Relaxed point defects in HgCdTeS (R3m)

Each is one defect in a periodic cell, named by the atoms that it adds and removes. Nearby atoms may have rearranged, and its site needn't be the most stable one. Unless it was free, the lattice is the bulk crystal's, which may come from another functional.

One interstitial H atom (Cd12HHg12S12Te12, charge +1), loosely relaxed in HSE06:
49
Lattice="-8.7535 2.5269 -7.1701 -2.1884 -8.8442 -7.1701 -10.9419 1.2635 7.1701" pbc="T T T"
H -10.95 -6.304 -12.898
S -10.946 -6.321 -11.568
Cd -10.929 -3.658 -11.041
Te -4.511 -7.476 -8.32
Te -15.335 -3.778 -8.273
Te -6.542 -3.777 -8.281
Te -8.732 -0.18 -8.323
Te -10.944 -3.809 -8.246
Hg -17.508 -5.112 -7.165
Hg -13.177 -5.046 -7.159
Hg -8.724 -5.042 -7.176
Hg -15.327 -1.265 -7.15
Hg -11.015 -1.286 -7.13
S -13.117 -5.067 -4.61
S -17.508 -5.035 -4.632
S -8.71 -5.037 -4.633
S -4.365 -5.034 -4.588
S -19.675 -1.285 -4.638
S -15.302 -1.261 -4.609
S -10.934 -1.289 -4.597
S -6.538 -1.27 -4.589
S -13.141 2.536 -4.595
Cd -15.332 -6.293 -3.981
Cd -10.89 -6.296 -4.016
Cd -13.138 -2.557 -3.966
Cd -15.338 1.259 -3.964
Cd -6.559 -6.31 -3.926
Cd -17.483 -2.519 -3.942
Cd -8.738 -2.538 -3.929
Cd -4.34 -2.511 -3.941
Cd -11.078 1.176 -3.878
Cd -6.441 1.2 -3.873
Te -10.853 -6.271 -1.185
Te -13.127 -2.488 -1.131
Te -8.752 -2.545 -1.106
Te -4.378 -2.525 -1.112
Te -15.279 1.249 -1.128
Te -10.92 1.274 -1.086
Te -6.577 1.266 -1.076
Hg -10.994 -3.765 -0.002
Hg -13.101 0.014 0.041
Hg -8.767 -0.042 0.013
Hg -4.422 -0.05 0.043
Hg -15.278 -3.712 0.054
Hg -17.415 0 0.053
S -13.099 0.01 2.582
S -8.749 0.006 2.561
Cd -10.919 -1.3 3.185
Hg -10.99 1.228 6.142

One interstitial H atom (Cd12HHg12S12Te12, atomic moments summing to 0.6 μB), relaxed in HSE06:
49
Lattice="-8.7535 2.5269 -7.1701 -2.1884 -8.8442 -7.1701 -10.9419 1.2635 7.1701" pbc="T T T"
H -10.937 -6.307 -12.887
S -10.95 -6.325 -11.539
Cd -10.939 -3.655 -11.044
Te -4.511 -7.458 -8.318
Te -15.331 -3.772 -8.277
Te -6.54 -3.775 -8.289
Te -8.717 -0.188 -8.321
Te -10.936 -3.799 -8.242
Hg -17.495 -5.103 -7.166
Hg -13.167 -5.039 -7.161
Hg -8.717 -5.035 -7.169
Hg -15.315 -1.258 -7.144
Hg -11.001 -1.271 -7.126
S -13.127 -5.071 -4.609
S -17.517 -5.041 -4.631
S -8.728 -5.046 -4.626
S -4.381 -5.042 -4.581
S -19.684 -1.288 -4.635
S -15.313 -1.267 -4.604
S -10.943 -1.293 -4.592
S -6.552 -1.28 -4.582
S -13.149 2.531 -4.59
Cd -15.338 -6.297 -3.997
Cd -10.906 -6.305 -4.021
Cd -13.146 -2.558 -3.978
Cd -17.493 -2.524 -3.956
Cd -4.35 -2.516 -3.952
Cd -15.345 1.254 -3.977
Cd -6.572 -6.315 -3.937
Cd -8.749 -2.545 -3.938
Cd -11.085 1.173 -3.885
Cd -6.444 1.191 -3.874
Te -10.852 -6.269 -1.175
Te -13.119 -2.484 -1.137
Te -8.745 -2.545 -1.109
Te -4.371 -2.524 -1.117
Te -15.271 1.254 -1.135
Te -10.915 1.276 -1.087
Te -6.56 1.27 -1.071
Hg -10.981 -3.757 -0.002
Hg -13.096 0.016 0.042
Hg -8.752 -0.035 0.011
Hg -4.4 -0.049 0.046
Hg -15.27 -3.69 0.063
Hg -17.392 -0.003 0.062
S -13.107 0.007 2.584
S -8.759 0.001 2.562
Cd -10.926 -1.302 3.171
Hg -10.998 1.224 6.143

One interstitial H atom (Cd12HHg12S12Te12, charge -1), loosely relaxed in HSE06:
49
Lattice="-8.7535 2.5269 -7.1701 -2.1884 -8.8442 -7.1701 -10.9419 1.2635 7.1701" pbc="T T T"
S -11.197 -6.209 -11.61
Cd -11.059 -3.734 -11.107
Te -8.785 -0.031 -8.358
Te -15.252 -3.778 -8.342
Te -6.526 -3.802 -8.323
Te -10.95 -3.698 -8.271
Te -4.079 -7.783 -8.206
Hg -4.411 -5.238 -7.291
Hg -8.772 -5.068 -7.312
Hg -13.08 -5.074 -7.194
Hg -17.398 -4.998 -7.087
Hg -6.637 -1.312 -7.132
Hg -10.999 -1.172 -7.114
S -8.801 -5.084 -4.728
S -4.441 -5.038 -4.702
S -15.32 -1.206 -4.657
S -17.323 -4.959 -4.565
S -13.105 -5.021 -4.635
S -6.629 -1.424 -4.601
S -19.739 -1.267 -4.636
S -10.981 -1.216 -4.583
Cd -6.588 1.258 -4.206
Cd -10.965 -6.34 -4.007
Cd -6.617 -6.294 -4.005
Cd -8.825 -2.601 -3.971
Cd -4.418 -2.566 -3.969
Cd -17.495 -2.465 -3.978
Cd -13.153 -2.503 -3.957
Cd -15.4 1.306 -3.977
Cd -11.126 1.352 -3.918
Cd -15.26 -6.287 -3.841
Te -6.518 1.277 -1.317
Te -10.826 -6.285 -1.187
Te -13.198 -2.484 -1.126
Te -8.816 -2.54 -1.135
Te -4.418 -2.487 -1.134
Te -11.016 1.243 -1.085
Te -15.428 1.343 -1.133
Hg -8.7 0.038 -0.161
Hg -4.304 0.109 -0.13
Hg -11.053 -3.799 -0.021
Hg -6.612 -3.781 -0.049
Hg -13.29 0.044 0.007
Hg -19.221 3.558 0.267
H -17.608 2.678 1.142
S -8.812 0.006 2.438
S -4.504 0.047 2.459
S -13.185 0.021 2.553
Cd -10.997 -1.259 3.14
